Relaxed structures: Nb3Os on amorphous ZrO2

The learned potential PET-MAD made the oxide and the electrode by melting and quenching. DFT then relaxed the atoms toward forces of 0.1 eV/Å.

A periodic stack of oxide and electrode (Nb53O84Os18Zr42), relaxed in r2SCAN:
197
Lattice="10.5 0 0 0 10.5 0 0 0 25.8295" pbc="T T T"
O 8.587 0.888 0.025
O 6.714 5.434 0.205
Zr 1.171 6.092 0.164
Zr 10.069 2.485 0.858
Zr 9.394 9.417 0.892
O 0.333 0.506 1.087
O 3.224 0.49 1.092
O 0.459 4.354 1.092
O 8.259 7.528 1.123
O 0.363 7.791 1.079
Zr 6.767 1.115 1.171
O 5.295 2.774 1.205
O 4.98 8.098 1.358
O 8.066 2.894 1.568
O 2.719 3.029 1.889
O 4.816 5.547 1.918
O 7.63 9.836 1.919
Zr 6.758 4.434 1.966
O 2.089 6.073 2.072
Zr 1.777 0.122 2.488
Zr 6.87 7.951 2.473
O 2.52 8.768 2.514
Zr 3.792 7.095 2.895
O 0.116 2.494 2.974
Zr 1.381 4.248 3.039
O 7.513 5.934 3.037
O 5.801 1.036 3.058
Zr 4.289 2.57 3.177
Zr 0.801 7.572 3.171
O 10.436 9.48 3.19
O 10.374 5.755 3.536
O 6.059 3.669 3.749
O 2.795 1.189 3.903
O 5.375 7.535 3.993
O 3.225 4.157 4.109
O 7.887 8.234 4.245
O 8.35 0.96 4.295
O 2.41 6.984 4.386
Zr 8.74 6.271 4.785
Zr 9.733 2.36 4.888
Zr 6.434 0.927 5.06
O 0.925 3.66 5.118
Zr 9.272 9.601 5.173
O 5.012 9.977 5.215
O 8.706 4.134 5.325
O 10.364 7.74 5.26
O 4.679 2.213 5.365
O 1.948 9.568 5.453
Zr 3.299 0.394 5.774
Zr 6.287 4.057 5.756
O 6.831 6.105 5.846
Zr 6.046 8.174 5.869
O 10.258 0.735 6.013
Zr 2.852 3.75 6.114
O 7.337 9.883 6.172
Zr 2.045 7.72 6.273
O 7.081 2.309 6.565
O 4.106 7.983 6.649
O 4.636 4.631 6.677
Nb 0.004 4.742 6.708
O 1.996 5.549 6.652
O 2.413 1.91 7
Nb 9.792 7.439 7.438
Nb 7.614 6.09 7.841
Nb 8.521 3.337 7.871
Nb 9.794 0.684 8.044
Nb 7.898 9.242 8.169
Nb 5.13 5.025 8.627
Nb 3.696 1.819 8.673
Nb 2.091 6.066 8.71
Nb 4.18 7.823 8.674
Nb 6.872 1.647 8.847
Nb 0.88 2.768 8.786
Os 10.136 5.195 9.326
Nb 0.543 8.618 9.272
Os 6.505 7.527 9.696
Nb 5.234 10.274 9.821
Os 5.079 3.152 10.282
Os 8.986 2.53 10.504
Nb 2.503 4.05 10.498
Nb 7.34 4.595 10.577
Nb 0.433 0.638 10.666
Nb 8.881 7.207 10.729
Nb 8.281 10.074 10.769
Os 2.905 1.294 10.895
Nb 2.805 9.15 10.912
Nb 4.558 6.108 11.255
Nb 1.594 6.748 11.303
Nb 6.416 1.449 11.819
Nb 10.117 4.89 11.91
Nb 6.135 8.492 12.059
Nb 0.191 8.856 12.245
Nb 0.695 2.636 12.629
Os 5.639 4.26 12.822
Os 4.429 10.455 12.818
Nb 3.67 2.551 13.047
Nb 8.14 3.081 13.024
Os 7.869 5.869 13.123
Nb 2.721 5.167 13.267
Nb 1.71 0.385 13.353
Nb 9.044 0.505 13.426
Os 8.365 8.474 13.611
Nb 3.198 8.338 13.729
Nb 0.233 6.657 13.988
Nb 5.429 6.562 14.174
Os 5.966 1.849 14.455
Nb 6.267 9.733 14.76
Nb 9.714 4.124 14.892
Os 6.91 4.38 15.217
Nb 0.507 9.02 15.197
Nb 1.812 3.254 15.389
Nb 3.679 0.736 15.483
Os 0.242 1.219 15.464
Nb 4.434 3.918 15.502
Os 2.745 6.194 15.593
Nb 8.238 6.869 15.684
Os 8.285 2.122 15.769
Os 4.578 8.157 16.225
Os 8.535 9.756 16.239
Os 0.273 5.965 16.62
Nb 5.582 6.094 17.151
Nb 6.033 1.926 17.253
Nb 8.32 4.429 17.405
Nb 2.174 8.057 17.391
Nb 1.374 0.144 17.725
Nb 9.825 8.173 17.75
Os 4.28 10.193 17.716
Nb 3.245 2.406 17.837
Nb 0.347 3.15 17.814
Nb 6.707 8.813 17.77
Nb 9.11 1.066 17.949
Nb 2.782 5.066 17.946
O 6.814 3.407 18.683
O 6.019 0.464 18.783
O 4.583 5.591 18.992
O 8.484 5.301 19.258
Zr 0.125 5.784 19.457
O 9.553 7.607 19.725
O 7.162 8.73 19.737
O 1.338 0.27 19.771
O 8.314 1.528 19.818
O 3.733 2.111 19.869
O 0.092 3.562 19.935
Zr 5.14 3.701 19.893
O 2.087 5.421 20.083
Zr 3.499 7.007 20.161
Zr 3.398 0.1 20.304
Zr 8.472 3.504 20.343
Zr 0.49 9.076 20.402
Zr 7.614 6.801 20.501
Zr 7.11 0.074 20.573
Zr 2.075 3.231 20.676
O 5.506 7.205 20.893
O 9.139 9.887 21
O 6.773 4.811 21.079
O 2.536 8.834 21.196
O 3.829 4.214 21.469
O 9.527 5.625 21.506
O 5.168 10.447 21.458
O 5.971 2.44 21.664
O 2.395 1.385 21.927
O 8.809 3.09 22.338
O 3.408 6.755 22.331
O 0.291 8.351 22.439
O 7.582 7.744 22.499
O 1.318 3.826 22.63
O 7.381 0.206 22.847
Zr 5.408 7.628 22.871
Zr 9.017 9.249 22.895
Zr 6.286 4.081 23.02
Zr 5.337 1.107 23.223
Zr 9.959 4.782 23.263
Zr 3.052 4.852 23.265
Zr 2.149 8.089 23.289
O 10.144 0.504 23.434
O 4.212 9.094 23.523
Zr 1.615 1.038 23.739
O 7.843 5.2 23.657
O 5.101 5.672 23.694
O 1.425 6.15 23.84
Zr 8.584 1.761 23.884
O 4.357 3.208 23.858
O 6.693 2.408 24.228
O 3.659 0.956 24.444
O 1.874 9.679 24.529
O 9.646 3.197 24.791
O 6.083 7.679 24.833
O 8.978 8.717 24.864
O 9.832 5.953 25.021
Zr 7.976 6.789 25.035
O 1.566 2.331 25.261
O 3.117 7.509 25.344
O 3.145 4.825 25.456
O 5.729 0.142 25.581
Zr 3.937 9.571 25.615
Zr 3.488 2.645 25.811
Zr 4.785 6.266 25.819

A periodic stack of oxide and electrode (Nb53O84Os18Zr42), relaxed in r2SCAN:
197
Lattice="10.5 0 0 0 10.5 0 0 0 26.2828" pbc="T T T"
Zr 6.902 0.575 0.014
O 5.681 6.524 0.097
O 8.348 6.766 0.29
Zr 1.931 3.214 0.368
O 7.972 9.309 0.504
Zr 9.244 2.775 0.7
O 3.002 1.456 0.817
Zr 6.923 5.126 1.004
O 0.254 4.388 1.126
O 0.428 1.918 1.334
O 3.146 6.387 1.285
O 5.594 1.033 1.615
O 8.242 1.204 1.62
O 3.398 3.789 1.6
O 0.154 6.847 1.598
Zr 1.93 8.066 1.571
Zr 9.055 8.205 1.781
O 0.291 9.436 1.845
O 3.319 9.544 2.071
O 8.414 4.021 2.2
Zr 3.962 1.964 2.639
O 5.856 4.776 2.727
O 8.019 6.706 2.818
Zr 0.156 0.655 2.918
Zr 10.145 5.224 3.049
Zr 3.811 5.412 3.001
O 6.044 9.318 3.205
Zr 7.123 0.566 3.323
O 2.049 1.353 3.376
O 2.458 7.541 3.478
O 8.533 9.228 3.527
O 5.081 7.036 3.632
O 1.488 4.847 3.694
Zr 4.142 8.871 3.849
O 6.185 2.269 3.891
O 3.779 3.544 3.987
O 9.065 1.137 4.141
Zr 7.014 7.793 4.228
O 4.264 0.467 4.406
O 10.25 6.823 4.386
Zr 7.121 4.061 4.502
O 9.178 4.406 4.74
O 0.565 10.102 4.693
O 3.367 5.825 5.215
Zr 2.313 0.516 5.308
Zr 1.623 7.112 5.311
O 7.112 5.991 5.383
O 6.95 0.067 5.513
Zr 2.365 3.889 5.452
O 0.935 2.395 5.576
O 2.823 8.944 5.64
Zr 9.23 9.963 5.622
Zr 5.512 1.773 5.95
O 5.351 8.207 5.898
O 8.124 8.232 6.005
O 3.392 2.196 6.072
O 7.599 2.682 6.097
O 5.54 4.015 6.074
Zr 5.087 6.129 6.315
Zr 9.249 6.421 6.26
Zr 9.669 3.012 6.432
O 0.873 5.336 6.392
O 0.163 8.086 6.461
O 9.304 0.922 7.043
O 8.748 4.783 7.292
Nb 6.33 9.479 7.374
Nb 3.823 8.788 7.651
Nb 2.393 1.715 7.887
Nb 7.693 1.849 8.235
Nb 0.837 8.539 8.317
Nb 5.558 3.878 8.357
Nb 1.467 5.002 8.376
Os 4.923 0.841 8.488
Os 3.944 5.629 8.71
Nb 9.983 0.233 8.971
Os 0.307 2.847 9.131
Nb 8.845 4.576 9.279
Os 5.774 7.721 9.574
Os 2.451 10.323 9.631
Nb 8.473 8.002 9.669
Os 7.361 10.293 9.82
Os 0.081 6.405 9.95
Nb 3.075 2.85 10.014
Nb 2.976 7.566 10.04
Nb 6.147 2.507 10.462
Nb 4.899 9.843 10.674
Nb 6.625 5.589 10.786
Nb 8.948 1.995 10.912
Os 0.596 8.788 10.943
Nb 4.005 4.889 11.298
Nb 0.387 4.067 11.527
Nb 1.071 0.976 11.579
Nb 9.065 9.829 11.984
Nb 6.896 8.394 12.235
Nb 3.995 1.341 12.304
Nb 9.303 6.497 12.264
Os 2.761 9.313 12.318
Os 8.082 3.868 12.404
Nb 1.693 6.638 12.415
Nb 6.931 0.98 12.621
Nb 4.573 7.29 12.576
Nb 2.38 3.076 13.2
Nb 5.47 3.551 13.221
Nb 9.913 1.762 13.712
Os 0.422 9.288 13.676
Nb 6.733 5.799 13.779
Nb 5.033 9.938 14.02
Os 0.998 5.003 14.198
Os 8.358 7.837 14.287
Nb 2.192 0.453 14.526
Nb 9.109 4.41 14.835
Nb 3.728 5.139 14.831
Nb 2.73 7.893 14.754
Nb 8 10.21 14.997
Nb 7.073 2.216 15.409
Nb 0.031 7.179 15.353
Nb 4.275 2.092 15.455
Nb 5.822 7.733 15.514
Nb 1.452 3.003 16.003
Os 9.497 2.333 16.357
Nb 5.972 4.619 16.379
Nb 0.178 10.228 16.366
Os 8.093 6.234 16.507
Os 3.331 9.483 16.578
Os 1.961 5.707 16.676
Nb 5.725 10.006 17.26
Nb 4.38 6.929 17.477
Nb 10.277 5.162 17.62
Nb 1.397 8.181 17.682
Nb 8.694 8.329 17.738
Os 8.029 0.447 17.819
Nb 2.973 1.142 17.797
Nb 3.63 3.955 17.811
Nb 5.886 2.217 18.072
Nb 8.155 3.624 18.092
Nb 10.301 1.046 18.676
O 5.359 9.03 19.197
O 0.403 5.233 19.512
Zr 2.391 6.022 19.672
O 3.116 0.723 19.807
O 8.233 8.037 19.774
O 1.552 8.095 19.767
O 3.284 4.146 19.896
Zr 3.451 9.108 19.925
O 5.765 2.606 20.069
O 8.472 3.895 20.111
Zr 7.008 9.704 20.239
O 0.282 0.283 20.444
Zr 10.216 8.847 20.48
Zr 3.809 2.413 20.75
O 3.666 7.167 20.863
Zr 10.059 4.808 21.272
Zr 6.833 3.678 21.456
O 6.14 5.632 21.611
O 9.868 6.897 21.623
O 8.595 9.382 21.797
O 6.421 0.335 21.914
O 6.073 8.245 21.868
O 3.699 9.879 21.899
O 1.601 5.303 21.988
Zr 7.758 7.025 21.969
O 2.391 2.199 22.302
O 1.017 8.904 22.255
O 10.479 3.215 22.427
O 5.088 3.059 22.492
O 8.316 4.875 22.502
Zr 4.654 6.77 22.537
O 7.852 2.37 22.735
Zr 1.729 0.253 22.812
Zr 8.4 0.4 23.123
Zr 0.905 7.144 23.243
Zr 5.165 9.983 23.298
O 10.358 0.578 23.474
Zr 1.637 3.871 23.537
O 2.834 7.071 23.632
O 10.413 5.287 23.899
O 7.811 7.228 23.862
Zr 9.089 3.468 23.962
O 4.584 5.25 24.103
O 5.087 8.027 24.182
O 3.043 10.445 24.316
O 7.207 9.894 24.368
Zr 4.961 3.203 24.534
O 5.323 1.136 24.867
O 3.034 2.966 24.855
O 0.357 3.024 25.083
O 0.29 7.582 25.081
O 8.342 1.809 25.28
O 1.987 5.184 25.468
Zr 3.662 6.556 25.529
Zr 6.902 7.973 25.484
O 8.633 4.432 25.758
Zr 10.253 5.842 25.908
O 6.104 3.695 26.134
O 2.81 8.432 26.076
O 5.529 9.443 26.254
Zr 3.746 10.274 26.278

A periodic stack of oxide and electrode (Nb53O84Os18Zr42), relaxed in r2SCAN:
197
Lattice="10.5 0 0 0 10.5 0 0 0 26.0882" pbc="T T T"
O 5.396 5.495 0.066
Zr 7.313 9.776 0.077
Zr 7.202 2.399 0.207
O 9.136 3.455 0.284
O 1.286 8.29 0.45
O 9.368 9.321 0.54
O 0.577 0.958 0.763
O 2.572 5.686 0.895
O 5.672 0.518 1.032
O 7.666 6.312 1.056
O 3.147 0.007 1.275
O 8.127 0.88 1.344
Zr 5.659 6.898 1.519
O 10.362 5.95 1.601
O 0.961 3.473 1.663
O 4.24 8.289 1.691
O 6.866 8.645 1.869
Zr 2.265 1.774 2.102
O 7.105 3.349 2.071
O 3.705 3.57 2.118
Zr 2.158 8.807 2.155
Zr 9.712 0.205 2.275
Zr 9.296 3.949 2.324
Zr 8.973 7.232 2.367
Zr 1.929 5.024 2.799
Zr 5.118 9.947 2.768
O 10.427 8.642 2.978
O 1.392 0.117 3.063
O 9.761 2.157 3.18
Zr 5.442 2.719 3.152
O 2.074 7.031 3.184
O 3.945 1.158 3.354
O 8.401 5.488 3.379
O 5.63 6.281 3.362
O 6.388 0.965 3.697
O 0.191 4.529 3.97
O 3.439 9.177 4.008
O 8.818 10.272 4.064
O 2 2.488 4.186
O 8.589 7.559 4.564
O 6.087 9.04 4.581
O 2.851 5.172 4.699
O 5.292 3.506 4.835
Zr 2.49 0.368 4.923
Zr 6.413 7.062 4.979
Zr 0.092 2.585 5.116
Zr 2.747 7.242 5.144
Zr 10.167 9.019 5.154
Zr 7.223 0.049 5.288
Zr 9.331 5.582 5.264
O 0.461 0.631 5.446
O 8.77 3.53 5.519
O 0.528 6.825 5.571
O 4.631 6.977 5.937
O 1.759 9.037 5.864
Zr 3.37 3.62 5.968
O 3.428 1.533 6.31
O 7.386 5.756 6.282
O 8.76 9.662 6.435
O 6.682 1.565 6.572
O 1.28 3.556 6.573
Zr 7.017 3.611 6.886
O 4.975 4.205 7.131
Nb 0.496 6.383 7.664
Nb 2.101 8.602 7.913
Nb 4.616 7.04 8.002
Nb 8.192 6.231 8.237
Nb 3.081 1.276 8.345
Nb 8.645 9.547 8.414
Nb 6.166 1.004 8.486
Nb 1.249 3.356 8.61
Os 9.175 4.061 8.792
Os 6.405 8.544 8.97
Os 0.919 0.171 9.107
Nb 4.482 3.974 9.053
Nb 9.201 1.556 9.417
Os 10.477 8.049 9.527
Nb 3.946 9.557 9.597
Nb 2.778 6.182 9.669
Os 6.009 5.779 10.065
Nb 6.972 3.008 10.186
Nb 0.263 5.665 10.48
Os 4.369 1.804 10.575
Nb 8.055 7.639 10.766
Nb 6.674 10.273 10.836
Os 8.432 5.035 11.104
Nb 1.774 1.046 11.234
Nb 1.928 8.588 11.322
Nb 9.636 10.138 11.338
Nb 4.87 7.572 11.53
Nb 2.163 3.824 11.571
Os 9.728 2.619 11.741
Nb 4.685 4.563 12.052
Nb 4.181 10.233 12.506
Os 2.333 6.27 12.61
Nb 6.359 1.712 12.71
Nb 10.11 7.85 12.761
Nb 7.043 5.867 13.072
Nb -0.001 5.096 13.207
Nb 6.981 8.756 13.187
Os 3.677 2.195 13.258
Nb 8.884 0.798 13.612
Nb 0.936 2.419 13.742
Nb 8.194 3.538 13.717
Os 1.082 9.837 13.663
Nb 3.167 8.283 14.208
Os 4.721 5.971 14.321
Nb 5.434 3.366 14.839
Nb 2.546 4.693 14.766
Nb 5.877 0.117 14.932
Os 8.819 6.405 14.898
Nb 3.106 0.659 15.223
Nb 8.833 9.11 15.291
Nb 0.766 7.017 15.454
Nb 6.28 7.476 15.717
Nb 0.341 0.757 15.802
Nb 10.067 4.012 15.87
Nb 8.089 1.647 16.409
Os 7.217 4.661 16.377
Os 2.31 2.82 16.565
Nb 3.358 6.987 16.691
Os 4.664 9.242 16.86
Nb 5.119 1.828 17.257
Nb 4.517 4.596 17.285
Nb 8.751 6.901 17.402
Nb 7.159 9.577 17.537
Nb 2.144 9.722 17.525
Nb 1.427 4.948 17.775
Os 9.849 9.849 17.761
Os 0.72 7.59 17.933
Nb 0.386 2.104 18.168
Nb 8.64 3.866 18.385
Nb 5.98 6.807 18.441
Nb 8.256 1.164 19.297
O 5.077 1.469 19.25
O 4.781 5.108 19.28
O 2.597 10.099 19.441
Zr 4.685 9.864 19.48
Zr 3.203 6.535 19.72
O 6.912 10.016 19.687
O 1.703 4.973 19.888
O 7.553 3.048 20.04
Zr 5.506 3.315 20.021
O 9.399 4.89 20.09
O 1.31 1.761 20.175
O 4.816 7.858 20.211
Zr 8.055 8.337 20.267
Zr 0.511 10.202 20.275
O 6.932 6.501 20.427
Zr 0.24 6.71 20.605
Zr 0.408 3.536 20.864
O 9.947 8.656 21.065
O 9.271 0.724 21.153
O 1.979 7.615 21.257
O 4.307 2.777 21.53
O 4.364 10.453 21.451
Zr 2.813 1.369 21.75
Zr 8.104 4.835 21.711
O 3.801 5.771 21.724
O 9.001 6.696 21.831
O 6.148 4.356 21.885
Zr 5.528 6.777 21.984
O 0.623 5.287 22.12
O 1.632 10.245 22.142
O 7.065 8.703 22.194
O 9.245 3.253 22.319
O 1.796 2.996 22.448
O 6.74 1.368 22.592
Zr 5.665 10.065 22.899
Zr 8.785 1.3 23.043
Zr 2.396 4.941 22.978
O 4.445 8.249 22.976
Zr 2.405 8.503 23.106
O 7.096 6.209 23.289
Zr 5.458 2.939 23.396
Zr 8.804 7.884 23.509
O 4.145 1.265 23.59
O 9.202 9.864 23.75
O 4.046 4.251 24.053
O 0.407 8.128 24.103
O 2.408 6.668 24.155
O 10.487 1.464 24.349
O 7.154 3.746 24.539
O 2.384 9.949 24.7
O 9.443 6.157 24.826
O 5.509 9.86 24.894
O 7.686 0.986 24.961
O 1.46 4.458 24.977
O 7.466 7.985 25.079
Zr 7.488 5.67 25.221
Zr 0.329 9.978 25.189
Zr 4.054 0.635 25.619
O 5.199 2.544 25.64
Zr 0.891 6.521 25.586
Zr 0.524 2.812 25.726
O 2.65 2.32 26.073
Zr 3.662 4.232 26.065

A periodic stack of oxide and electrode (Nb53O84Os18Zr42), relaxed in r2SCAN:
197
Lattice="10.5 0 0 0 10.5 0 0 0 25.7892" pbc="T T T"
Zr 7.024 4.624 0.011
O 8.182 2.506 0.218
Zr 3.802 5.592 0.252
O 7.541 9.966 0.251
Zr 6.474 1.265 0.375
Zr 6.299 8.243 0.359
O 1.794 6.036 0.613
O 4.133 7.504 1.082
O 10.085 0.959 1.18
O 0.129 3.549 1.179
O 5.475 5.19 1.442
O 3 4.006 1.495
O 10.001 8.89 1.519
O 7.554 7.236 1.553
O 4.942 1.244 1.788
O 10.119 6.194 1.804
O 7.855 4.287 1.94
O 2.381 9.378 1.865
Zr 9.016 2.589 2.309
Zr 1.204 4.931 2.306
O 5.504 9.136 2.268
O 7.407 1.312 2.388
Zr 0.671 10.338 2.585
Zr 3.635 2.458 2.692
Zr 9.114 7.581 2.893
O 1.88 1.479 3.029
Zr 3.859 8.2 3.135
Zr 6.494 5.118 3.159
O 2.562 6.473 3.339
Zr 6.072 0.184 3.462
O 4.914 3.837 3.745
O 10.079 3.828 3.672
O 9.898 1.173 3.87
O 7.684 9.096 3.92
O 2.286 3.835 4.052
O 7.776 6.441 4.09
O 5.108 6.649 4.059
O 10.392 9.077 4.099
O 4.553 1.343 4.334
O 10.262 6.507 4.526
O 2.615 8.991 4.622
O 7.393 3.875 4.652
Zr 3.595 5.277 4.732
Zr 0.811 2.488 4.822
O 5.145 9.286 4.865
O 7.182 1.062 5.215
Zr 8.906 10.275 5.151
Zr 6.662 7.773 5.332
Zr 9.062 4.981 5.356
Zr 1.134 7.778 5.397
Zr 5.77 2.795 5.586
O 1.871 0.994 5.809
Zr 3.633 10.403 6
O 0.524 4.119 6.096
O 2.434 6.184 6.131
O 4.911 4.605 6.216
O 7.628 6.195 6.541
O 7.782 9.002 6.595
O 4.639 1.556 6.782
O 5.293 7.403 6.866
Nb 8.027 1.446 7.186
Nb 0.635 0.589 7.428
Os 9.941 3.013 7.618
Nb 0.947 5.426 7.616
Nb 5.94 5.508 7.804
Nb 3.364 7.249 7.85
Os 0.913 8.299 8.05
Nb 8.74 5.874 8.27
Nb 8.976 9.236 8.317
Nb 5.834 8.804 8.428
Nb 4.991 1.327 8.72
Nb 7.387 3.284 8.857
Nb 3.345 9.649 9.129
Nb 1.893 2.455 9.308
Os 7.207 0.28 9.553
Nb 9.479 1.6 9.815
Nb 4.774 3.926 9.821
Nb 2.418 5.438 9.862
Nb 10.254 6.997 10.131
Nb 0.86 10.078 10.112
Nb 5.016 6.894 10.24
Nb 10.371 4.215 10.462
Nb 7.352 5.218 10.719
Os 2.476 7.915 10.805
Nb 7.769 8.157 10.797
Os 3.365 1.145 10.942
Nb 6.058 2.123 11.495
Nb 5.389 9.621 11.565
Nb 2.779 3.645 11.923
Nb 8.545 0.214 12.001
Nb 0.772 1.386 12.111
Nb 10.385 8.623 12.21
Nb 8.423 3.052 12.344
Os 5.4 4.52 12.56
Nb 1.408 6.236 12.6
Nb 4.018 6.748 12.73
Nb 9.113 5.961 12.815
Os 6.574 7.072 12.816
Nb 2.528 9.339 13.078
Os 0.324 3.719 13.187
Nb 4.044 1.291 13.498
Os 6.651 0.796 13.731
Nb 8.16 8.866 14.047
Os 0.316 10.201 14.238
Nb 6.388 3.334 14.611
Nb 3.413 4.106 14.572
Nb 1.664 1.938 14.683
Nb 5.071 9.045 14.678
Nb 9.107 1.573 14.759
Os 0.333 7.656 14.894
Os 5.425 6.066 15.136
Os 8.028 6.541 15.053
Nb 2.893 6.92 15.144
Os 8.737 4.043 15.267
Nb 0.555 5.164 15.251
Os 4.787 1.661 16.007
Nb 2.48 9.658 16.086
Os 7.168 10.393 16.173
Os 0.43 0.852 16.784
Nb 7.019 7.978 16.887
Nb 9.729 9.112 17.026
Nb 7.236 2.244 17.223
Nb 4.546 4.268 17.174
Os 1.891 4.374 17.218
Nb 10.089 3.175 17.386
Nb 7.037 5.096 17.351
Nb 2.595 1.867 17.489
Nb 9.526 6.235 17.49
Nb 4.517 7.395 17.546
Nb 5.05 10.109 17.49
Nb 1.692 6.959 17.597
O 9.791 9.661 19.097
O 7.11 1.754 19.204
O 2.642 1.022 19.343
O 4.386 3.701 19.399
O 7.202 5.2 19.413
O 10.092 2.86 19.465
O 5.402 10.154 19.484
O 9.562 6.247 19.577
O 4.541 7.525 19.626
Zr 7.551 10.218 19.63
O 1.582 6.645 19.682
Zr 0.306 0.988 19.767
Zr 0.378 4.701 19.829
Zr 6.445 3.445 20.049
Zr 3.489 5.67 20.014
Zr 6.598 6.934 20.098
Zr 10.409 8.019 20.161
Zr 3.675 9.374 20.384
O 8.058 8.365 20.609
O 2.206 4.157 20.746
Zr 3.437 2.324 20.753
O 9.018 0.712 20.851
O 1.739 8.938 20.996
O 5.239 5.648 21.25
O 1.353 1.524 21.511
O 7.912 3.36 21.458
O 5.397 2.543 21.61
O 3.822 0.452 21.734
O 10.44 4.74 21.918
O 6.814 10.213 21.889
O 4.575 8.436 22.045
O 2.821 6.37 22.066
O 10.193 8.009 22.229
O 7.445 6.515 22.328
Zr 8.001 1.424 22.486
O 3.157 2.99 22.645
Zr 1.82 4.629 22.841
Zr 8.54 4.726 22.836
Zr 8.121 8.548 22.771
Zr 1.724 7.945 22.967
Zr 5.053 6.665 23.148
Zr 5.057 10.157 23.329
Zr 2.105 1.232 23.389
O 9.166 2.727 23.539
O 8.857 10.331 23.573
Zr 4.998 3.019 23.677
O 6.726 4.218 23.722
O 2.71 9.685 23.708
O 0.947 6.17 23.888
O 6.313 8.467 23.874
O 6.425 1.262 23.955
O 3.945 4.857 24.091
O 3.939 1.349 24.292
O 1.327 3.191 24.255
O 3.442 7.335 24.426
O 0.574 0.714 24.671
O 8.91 7.947 24.751
O 8.974 5.148 24.904
O 5.891 6.34 25.105
O 0.924 8.492 25.058
Zr 10.229 2.51 25.256
Zr 9.625 9.793 25.43
Zr 10.373 6.639 25.541
O 4.824 9.755 25.451
O 5.592 3.129 25.709
Zr 2.986 8.872 25.719
